Relaxed structures: P63/mmc Nb4AlC3(0001) on F-43m ZnS(110)

12 cells of Nb4AlC3(0001) on 5 of ZnS(110), with [1-210] along [1-11]; the film is strained by +0.9% and −1.1% in the plane and +0.2% along its normal. The learned potential PET-MAD placed the film on the substrate, for up to three pairs of terminations. DFT then relaxed up to 6 Å on each side of the interface, with the rest of the substrate held and the rest of the film rigid, and the same atoms of each slab alone.

The interface (12 Al, 36 C, 48 Nb, 50 S and 50 Zn atoms), relaxed in r2SCAN+rVV10:
196
Lattice="-7.595 5.3705 0 -3.7975 -10.7409 0 0 0 43.2" pbc="T T F"
S -7.597 -6.62 6.963
S -3.799 -6.62 6.963
S -7.597 -1.25 6.963
S -3.799 -1.25 6.963
S -7.597 4.121 6.963
Zn -5.699 -7.673 7.528
Zn -9.497 -2.303 7.528
Zn -5.699 -2.303 7.528
Zn -1.902 -2.303 7.528
Zn -5.699 3.068 7.528
Zn -7.593 -5.374 8.903
Zn -3.796 -5.375 8.903
Zn -7.593 -0.004 8.903
Zn -3.796 -0.004 8.903
Zn -7.593 5.366 8.903
S -5.695 -9.398 9.004
S -9.493 -4.027 9.004
S -5.695 -4.027 9.004
S -1.898 -4.027 9.004
S -5.695 1.343 9.004
Zn -5.695 -8.045 10.911
S -7.594 -6.694 10.861
S -3.796 -6.694 10.861
Zn -9.493 -2.675 10.911
Zn -5.695 -2.675 10.911
Zn -1.898 -2.675 10.911
S -7.594 -1.324 10.861
S -3.796 -1.323 10.861
Zn -5.695 2.696 10.911
S -7.594 4.047 10.861
Zn -7.595 -5.37 12.781
Zn -3.797 -5.37 12.781
S -9.494 -4.028 12.781
S -5.696 -4.028 12.781
S -1.899 -4.028 12.781
Zn -7.595 0 12.781
Zn -3.797 0 12.781
Zn 0 0 12.781
S -5.696 1.343 12.781
S -1.899 1.343 12.781
Zn -5.696 -8.056 14.68
S -7.595 -6.713 14.68
S -3.797 -6.713 14.68
Zn -9.494 -2.685 14.68
Zn -5.696 -2.685 14.68
Zn -1.899 -2.685 14.68
S -7.595 -1.343 14.68
S -3.797 -1.343 14.68
Zn -5.696 2.685 14.68
S -7.595 4.028 14.68
Zn -7.595 -5.37 16.579
Zn -3.797 -5.37 16.579
S -9.494 -4.028 16.579
S -5.696 -4.028 16.579
S -1.899 -4.028 16.579
Zn -7.595 0 16.579
Zn -3.797 0 16.579
Zn 0 0 16.579
S -5.696 1.343 16.579
S -1.899 1.343 16.579
Zn -5.696 -8.056 18.477
S -7.595 -6.713 18.477
S -3.797 -6.713 18.477
Zn -9.494 -2.685 18.477
Zn -5.696 -2.685 18.477
Zn -1.899 -2.685 18.477
S -7.595 -1.343 18.477
S -3.797 -1.343 18.477
Zn -5.696 2.685 18.477
S -7.595 4.028 18.477
Zn -7.593 -5.306 20.32
Zn -3.826 -5.309 20.317
S -9.525 -4.063 20.337
S -1.907 -4.056 20.321
Zn -7.593 0.011 20.344
Zn -3.739 0.02 20.356
S -5.667 1.297 20.368
Zn -7.61 5.314 20.427
S -5.66 -9.355 20.484
S -5.705 -3.954 20.461
S -3.696 -6.661 22.173
S -7.668 -6.634 22.186
Zn -1.998 -2.794 22.222
S -7.689 -1.288 22.234
S -3.771 -1.292 22.249
S -7.565 3.738 22.159
Zn -5.686 -7.83 22.29
Zn -9.505 -2.801 22.253
Zn -5.548 2.499 22.35
Zn -5.736 -2.567 22.396
S -10.014 -4.144 24.174
Zn -3.151 -6.182 24.338
Zn -8.195 -5.865 24.291
Zn -2.834 -0.538 24.252
Zn -7.858 -0.296 24.313
Zn -7.773 4.559 24.264
S -2.474 -3.488 24.456
S -4.979 1.504 24.502
S -5.671 -7.952 24.63
S -6.198 -3.226 24.597
Nb -7.554 -7.795 26.34
Nb -5.061 -9.561 26.435
Nb -1.883 -5.051 26.405
Nb -4.353 -3.308 26.359
Nb -9.79 -2.895 26.421
Nb -1.592 -1.986 26.372
Nb -6.57 1.599 26.426
Nb -4.758 -6.52 26.49
Nb -10.081 -5.902 26.461
Nb -7.198 -4.6 26.497
Nb -6.927 -1.608 26.487
Nb -4.161 -0.097 26.481
C -3.968 -8.1 27.596
C -6.535 -6.278 27.62
C -3.678 -4.955 27.586
C -9.012 -4.475 27.615
C -3.366 -1.797 27.567
C -8.737 -1.381 27.577
C -0.517 -0.494 27.596
C -5.932 -0.037 27.607
C -3.028 1.311 27.595
C -8.404 1.78 27.574
C -5.584 3.15 27.567
C -6.15 -3.16 27.672
Nb -5.787 -7.936 28.911
Nb -2.932 -6.595 28.871
Nb -8.321 -6.146 28.872
Nb -5.458 -4.789 28.895
Nb -10.839 -4.343 28.895
Nb -2.624 -3.453 28.898
Nb -8.018 -3.014 28.924
Nb -5.149 -1.655 28.891
Nb -2.298 -0.336 28.871
Nb -7.689 0.136 28.872
Nb -4.84 1.478 28.898
Nb -7.378 3.252 28.862
C -5.046 -9.583 30.241
C -7.578 -7.793 30.237
C -4.732 -6.46 30.244
C -10.111 -6 30.242
C -1.89 -5.097 30.233
C -7.262 -4.656 30.249
C -4.402 -3.309 30.236
C -9.795 -2.863 30.248
C -1.572 -1.975 30.229
C -6.942 -1.514 30.242
C -4.098 -0.168 30.241
C -6.628 1.612 30.239
Nb -3.994 -8.093 31.566
Nb -6.526 -6.303 31.566
Nb -3.678 -4.96 31.566
Nb -9.058 -4.513 31.566
Nb -6.21 -3.17 31.566
Nb -3.361 -1.827 31.566
Nb -8.741 -1.38 31.566
Nb -0.513 -0.485 31.566
Nb -5.893 -0.037 31.566
Nb -3.045 1.305 31.566
Nb -8.425 1.753 31.566
Nb -5.577 3.096 31.566
C -5.79 -7.948 32.867
C -2.942 -6.605 32.867
C -8.322 -6.158 32.867
C -5.474 -4.815 32.867
C -10.854 -4.367 32.867
C -2.626 -3.472 32.867
C -8.006 -3.025 32.867
C -5.158 -1.682 32.867
C -2.309 -0.34 32.867
C -7.689 0.108 32.867
C -4.841 1.451 32.867
C -7.373 3.241 32.867
Nb -5.055 -9.592 34.043
Nb -7.587 -7.802 34.043
Nb -4.739 -6.46 34.043
Nb -10.119 -6.012 34.043
Nb -1.891 -5.117 34.043
Nb -7.271 -4.669 34.043
Nb -4.422 -3.327 34.043
Nb -9.802 -2.879 34.043
Nb -1.574 -1.984 34.043
Nb -6.954 -1.537 34.043
Nb -4.106 -0.194 34.043
Nb -6.638 1.596 34.043
Al -3.993 -8.108 36.252
Al -6.524 -6.318 36.252
Al -3.676 -4.976 36.252
Al -9.056 -4.528 36.252
Al -6.208 -3.185 36.252
Al -3.36 -1.843 36.252
Al -8.739 -1.395 36.252
Al -0.511 -0.5 36.252
Al -5.891 -0.053 36.252
Al -3.043 1.29 36.252
Al -8.423 1.738 36.252
Al -5.575 3.08 36.252

The strained slab of P63/mmc Nb4AlC3(0001) alone (12 Al, 36 C and 48 Nb atoms), relaxed in r2SCAN+rVV10:
96
Lattice="-7.595 5.3705 0 -3.7975 -10.7409 0 0 0 23.04" pbc="T T F"
Nb -5.034 -9.565 6.632
Nb -7.565 -7.774 6.632
Nb -4.717 -6.432 6.632
Nb -10.097 -5.984 6.632
Nb -1.869 -5.089 6.632
Nb -7.249 -4.642 6.632
Nb -4.401 -3.299 6.632
Nb -9.78 -2.851 6.632
Nb -1.552 -1.956 6.632
Nb -6.932 -1.509 6.632
Nb -4.084 -0.166 6.632
Nb -6.616 1.624 6.632
C -3.981 -8.079 7.756
C -6.513 -6.289 7.756
C -3.665 -4.946 7.756
C -9.044 -4.498 7.756
C -6.196 -3.156 7.756
C -3.348 -1.813 7.756
C -8.728 -1.366 7.756
C -0.5 -0.471 7.756
C -5.88 -0.023 7.756
C -3.032 1.319 7.756
C -8.412 1.767 7.756
C -5.563 3.11 7.756
Nb -5.777 -7.935 9.075
Nb -2.928 -6.593 9.075
Nb -8.308 -6.145 9.075
Nb -5.46 -4.802 9.075
Nb -10.84 -4.355 9.075
Nb -2.612 -3.46 9.075
Nb -7.992 -3.012 9.075
Nb -5.144 -1.67 9.075
Nb -2.296 -0.327 9.075
Nb -7.675 0.121 9.075
Nb -4.827 1.463 9.075
Nb -7.359 3.253 9.075
C -5.042 -9.579 10.424
C -7.574 -7.789 10.424
C -4.726 -6.447 10.424
C -10.106 -5.999 10.424
C -1.878 -5.104 10.424
C -7.258 -4.656 10.424
C -4.409 -3.314 10.424
C -9.789 -2.866 10.424
C -1.561 -1.971 10.424
C -6.941 -1.524 10.424
C -4.093 -0.181 10.424
C -6.625 1.609 10.424
Nb -3.992 -8.095 11.744
Nb -6.524 -6.304 11.744
Nb -3.676 -4.962 11.744
Nb -9.055 -4.514 11.744
Nb -6.207 -3.172 11.744
Nb -3.359 -1.829 11.744
Nb -8.739 -1.381 11.744
Nb -0.511 -0.486 11.744
Nb -5.891 -0.039 11.744
Nb -3.043 1.304 11.744
Nb -8.422 1.751 11.744
Nb -5.574 3.094 11.744
C -5.788 -7.949 13.045
C -2.94 -6.607 13.045
C -8.32 -6.159 13.045
C -5.472 -4.817 13.045
C -10.852 -4.369 13.045
C -2.624 -3.474 13.045
C -8.003 -3.026 13.045
C -5.155 -1.684 13.045
C -2.307 -0.341 13.045
C -7.687 0.106 13.045
C -4.839 1.449 13.045
C -7.37 3.239 13.045
Nb -5.053 -9.594 14.221
Nb -7.585 -7.804 14.221
Nb -4.737 -6.461 14.221
Nb -10.116 -6.014 14.221
Nb -1.888 -5.119 14.221
Nb -7.268 -4.671 14.221
Nb -4.42 -3.328 14.221
Nb -9.8 -2.881 14.221
Nb -1.572 -1.986 14.221
Nb -6.952 -1.538 14.221
Nb -4.104 -0.196 14.221
Nb -6.635 1.595 14.221
Al -3.99 -8.11 16.43
Al -6.522 -6.32 16.43
Al -3.674 -4.977 16.43
Al -9.054 -4.53 16.43
Al -6.205 -3.187 16.43
Al -3.357 -1.844 16.43
Al -8.737 -1.397 16.43
Al -0.509 -0.502 16.43
Al -5.889 -0.054 16.43
Al -3.041 1.288 16.43
Al -8.421 1.736 16.43
Al -5.573 3.078 16.43

The interface (12 Al, 36 C, 48 Nb, 50 S and 50 Zn atoms), relaxed in r2SCAN+rVV10:
196
Lattice="-7.595 5.3705 0 -3.7975 -10.7409 0 0 0 43.2" pbc="T T F"
S -7.597 -6.62 7.018
S -3.799 -6.62 7.018
S -7.597 -1.25 7.018
S -3.799 -1.25 7.018
S -7.597 4.121 7.018
Zn -5.699 -7.673 7.583
Zn -9.497 -2.303 7.583
Zn -5.699 -2.303 7.583
Zn -1.902 -2.303 7.583
Zn -5.699 3.068 7.583
Zn -7.593 -5.374 8.958
Zn -3.796 -5.375 8.958
Zn -7.593 -0.004 8.958
Zn -3.796 -0.004 8.958
Zn -7.593 5.366 8.958
S -5.695 -9.398 9.06
S -9.493 -4.027 9.06
S -5.695 -4.027 9.06
S -1.898 -4.027 9.06
S -5.695 1.343 9.06
S -7.594 -6.694 10.917
S -3.796 -6.694 10.917
S -7.594 -1.324 10.917
S -3.796 -1.323 10.917
S -7.594 4.047 10.917
Zn -5.695 -8.045 10.966
Zn -9.493 -2.675 10.966
Zn -5.695 -2.675 10.966
Zn -1.898 -2.675 10.966
Zn -5.695 2.696 10.966
Zn -7.595 -5.37 12.837
Zn -3.797 -5.37 12.837
S -9.494 -4.028 12.837
S -5.696 -4.028 12.837
S -1.899 -4.028 12.837
Zn -7.595 0 12.837
Zn -3.797 0 12.837
Zn 0 0 12.837
S -5.696 1.343 12.837
S -1.899 1.343 12.837
Zn -5.696 -8.056 14.735
S -7.595 -6.713 14.735
S -3.797 -6.713 14.735
Zn -9.494 -2.685 14.735
Zn -5.696 -2.685 14.735
Zn -1.899 -2.685 14.735
S -7.595 -1.343 14.735
S -3.797 -1.343 14.735
Zn -5.696 2.685 14.735
S -7.595 4.028 14.735
Zn -7.595 -5.37 16.634
Zn -3.797 -5.37 16.634
S -9.494 -4.028 16.634
S -5.696 -4.028 16.634
S -1.899 -4.028 16.634
Zn -7.595 0 16.634
Zn -3.797 0 16.634
Zn 0 0 16.634
S -5.696 1.343 16.634
S -1.899 1.343 16.634
Zn -5.696 -8.056 18.533
S -7.595 -6.713 18.533
S -3.797 -6.713 18.533
Zn -9.494 -2.685 18.533
Zn -5.696 -2.685 18.533
Zn -1.899 -2.685 18.533
S -7.595 -1.343 18.533
S -3.797 -1.343 18.533
Zn -5.696 2.685 18.533
S -7.595 4.028 18.533
Zn -7.589 -5.375 20.444
Zn -3.806 -5.316 20.387
S -9.502 -4.063 20.414
S -1.892 -4.013 20.44
Zn -7.605 0.005 20.41
Zn -3.777 0.069 20.364
S -5.713 1.333 20.41
S -5.668 -9.371 20.471
S -5.709 -4.004 20.494
Zn -0.006 -0.017 20.455
S -7.635 -1.394 22.238
S -3.756 -1.291 22.202
S -7.637 -6.801 22.284
S -3.794 -6.696 22.25
Zn -9.519 -2.703 22.279
Zn -1.917 -2.655 22.332
Zn -5.756 2.604 22.348
Zn -5.678 -8.032 22.401
Zn -5.65 -2.597 22.388
S -7.604 4.024 22.388
S -5.832 1.064 24.148
S -9.482 -3.977 24.214
Zn -3.758 -0.24 24.231
S -1.984 -3.907 24.285
Zn -7.781 -0.308 24.255
Zn -7.943 -5.943 24.387
Zn -3.663 -5.827 24.36
S -5.886 -9.158 24.481
Zn -6.834 4.624 24.483
S -5.591 -3.372 24.622
Al -6.949 -8.363 26.436
Al -9.296 -6.777 26.416
Al -4.104 -3.984 26.441
Al -1.358 -2.952 26.378
Al -6.496 -2.197 26.431
Al -0.961 0.587 26.4
Al -6.112 0.891 26.438
Al -4.201 -7 26.471
Al -6.724 -5.452 26.466
Al -9.347 -3.605 26.473
Al -3.545 -0.951 26.509
Al -8.77 -0.605 26.503
Nb -3.522 -8.812 28.612
Nb -2.895 -2.568 28.646
Nb -5.426 -0.778 28.63
Nb -7.927 1.033 28.629
Nb -5.059 2.379 28.61
Nb -7.64 4.153 28.562
Nb -6.002 -7.027 28.676
Nb -3.146 -5.677 28.672
Nb -8.575 -5.245 28.664
Nb -5.725 -3.923 28.671
Nb -8.249 -2.139 28.675
Nb -2.57 0.582 28.666
C -10.391 -5.104 29.815
C -10.048 -1.967 29.849
C -1.812 -1.071 29.823
C -4.363 0.723 29.84
C -6.876 2.534 29.81
C -5.294 -8.676 29.856
C -7.826 -6.887 29.858
C -4.963 -5.543 29.863
C -2.116 -4.184 29.853
C -7.514 -3.767 29.861
C -4.676 -2.413 29.852
C -7.205 -0.621 29.851
Nb -4.237 -7.186 31.146
Nb -3.927 -4.05 31.149
Nb -9.32 -3.608 31.136
Nb -1.081 -2.701 31.122
Nb -6.462 -2.261 31.148
Nb -3.617 -0.924 31.135
Nb -8.985 -0.467 31.149
Nb -0.764 0.419 31.126
Nb -6.144 0.873 31.126
Nb -3.302 2.215 31.149
Nb -5.84 4.002 31.124
Nb -6.78 -5.398 31.154
C -3.512 -8.833 32.479
C -6.044 -7.043 32.479
C -3.196 -5.7 32.479
C -8.576 -5.253 32.479
C -5.728 -3.91 32.479
C -2.879 -2.567 32.479
C -8.259 -2.12 32.479
C -5.411 -0.777 32.479
C -2.563 0.565 32.479
C -7.943 1.013 32.479
C -5.095 2.355 32.479
C -7.626 4.146 32.479
Nb -5.311 -8.695 33.775
Nb -7.843 -6.905 33.775
Nb -4.995 -5.562 33.775
Nb -10.374 -5.115 33.775
Nb -2.147 -4.22 33.775
Nb -7.526 -3.772 33.775
Nb -4.678 -2.429 33.775
Nb -10.058 -1.982 33.775
Nb -1.83 -1.087 33.775
Nb -7.21 -0.639 33.775
Nb -4.362 0.703 33.775
Nb -6.893 2.494 33.775
C -4.257 -7.202 35.152
C -6.788 -5.412 35.152
C -3.94 -4.069 35.152
C -9.32 -3.622 35.152
C -1.092 -2.727 35.152
C -6.472 -2.279 35.152
C -3.624 -0.937 35.152
C -9.004 -0.489 35.152
C -0.776 0.406 35.152
C -6.155 0.853 35.152
C -3.307 2.196 35.152
C -5.839 3.986 35.152
Nb -3.522 -8.849 36.262
Nb -6.053 -7.059 36.262
Nb -3.205 -5.716 36.262
Nb -8.585 -5.268 36.262
Nb -5.737 -3.926 36.262
Nb -2.889 -2.583 36.262
Nb -8.269 -2.135 36.262
Nb -5.421 -0.793 36.262
Nb -2.572 0.55 36.262
Nb -7.952 0.997 36.262
Nb -5.104 2.34 36.262
Nb -7.636 4.13 36.262

The strained slab of P63/mmc Nb4AlC3(0001) alone (12 Al, 36 C and 48 Nb atoms), relaxed in r2SCAN+rVV10:
96
Lattice="-7.595 5.3705 0 -3.7975 -10.7409 0 0 0 23.04" pbc="T T F"
Al -4.239 -7.156 6.586
Al -6.771 -5.366 6.585
Al -3.923 -4.025 6.586
Al -9.303 -3.576 6.585
Al -1.075 -2.682 6.586
Al -6.456 -2.235 6.586
Al -3.607 -0.891 6.586
Al -8.987 -0.444 6.586
Al -0.759 0.451 6.586
Al -6.139 0.899 6.586
Al -3.29 2.241 6.586
Al -5.823 4.031 6.586
Nb -3.505 -8.801 8.814
Nb -6.036 -7.011 8.814
Nb -3.188 -5.668 8.814
Nb -8.568 -5.221 8.813
Nb -5.72 -3.878 8.814
Nb -2.872 -2.536 8.814
Nb -8.252 -2.088 8.814
Nb -5.403 -0.745 8.814
Nb -2.555 0.597 8.814
Nb -7.935 1.045 8.814
Nb -5.087 2.387 8.814
Nb -7.619 4.177 8.814
C -5.301 -8.656 10.019
C -7.832 -6.865 10.019
C -4.984 -5.523 10.02
C -10.364 -5.075 10.019
C -2.136 -4.18 10.02
C -7.516 -3.733 10.02
C -4.668 -2.39 10.019
C -10.048 -1.943 10.02
C -1.82 -1.048 10.02
C -7.199 -0.6 10.019
C -4.351 0.743 10.02
C -6.883 2.533 10.02
Nb -4.248 -7.166 11.314
Nb -6.78 -5.376 11.314
Nb -3.932 -4.033 11.314
Nb -9.311 -3.586 11.314
Nb -1.084 -2.691 11.314
Nb -6.463 -2.243 11.314
Nb -3.615 -0.901 11.314
Nb -8.995 -0.453 11.314
Nb -0.767 0.442 11.314
Nb -6.147 0.889 11.314
Nb -3.299 2.232 11.314
Nb -5.83 4.022 11.314
C -3.515 -8.815 12.649
C -6.046 -7.024 12.649
C -3.198 -5.682 12.649
C -8.578 -5.234 12.649
C -5.73 -3.892 12.649
C -2.882 -2.549 12.649
C -8.262 -2.102 12.649
C -5.414 -0.759 12.649
C -2.566 0.584 12.649
C -7.945 1.031 12.649
C -5.097 2.374 12.649
C -7.629 4.164 12.649
Nb -5.314 -8.676 13.946
Nb -7.845 -6.886 13.946
Nb -4.997 -5.544 13.946
Nb -10.377 -5.096 13.946
Nb -2.149 -4.201 13.946
Nb -7.529 -3.753 13.946
Nb -4.681 -2.411 13.946
Nb -10.06 -1.963 13.946
Nb -1.833 -1.068 13.946
Nb -7.212 -0.621 13.946
Nb -4.364 0.722 13.946
Nb -6.896 2.512 13.946
C -4.259 -7.184 15.322
C -6.791 -5.394 15.322
C -3.943 -4.051 15.322
C -9.323 -3.603 15.322
C -1.095 -2.708 15.322
C -6.474 -2.261 15.322
C -3.626 -0.918 15.322
C -9.006 -0.471 15.322
C -0.778 0.424 15.322
C -6.158 0.872 15.322
C -3.31 2.215 15.322
C -5.841 4.005 15.322
Nb -3.524 -8.83 16.433
Nb -6.056 -7.04 16.433
Nb -3.208 -5.697 16.433
Nb -8.588 -5.25 16.433
Nb -5.739 -3.907 16.433
Nb -2.891 -2.565 16.433
Nb -8.271 -2.117 16.433
Nb -5.423 -0.774 16.433
Nb -2.575 0.568 16.433
Nb -7.955 1.016 16.433
Nb -5.107 2.358 16.433
Nb -7.638 4.148 16.433
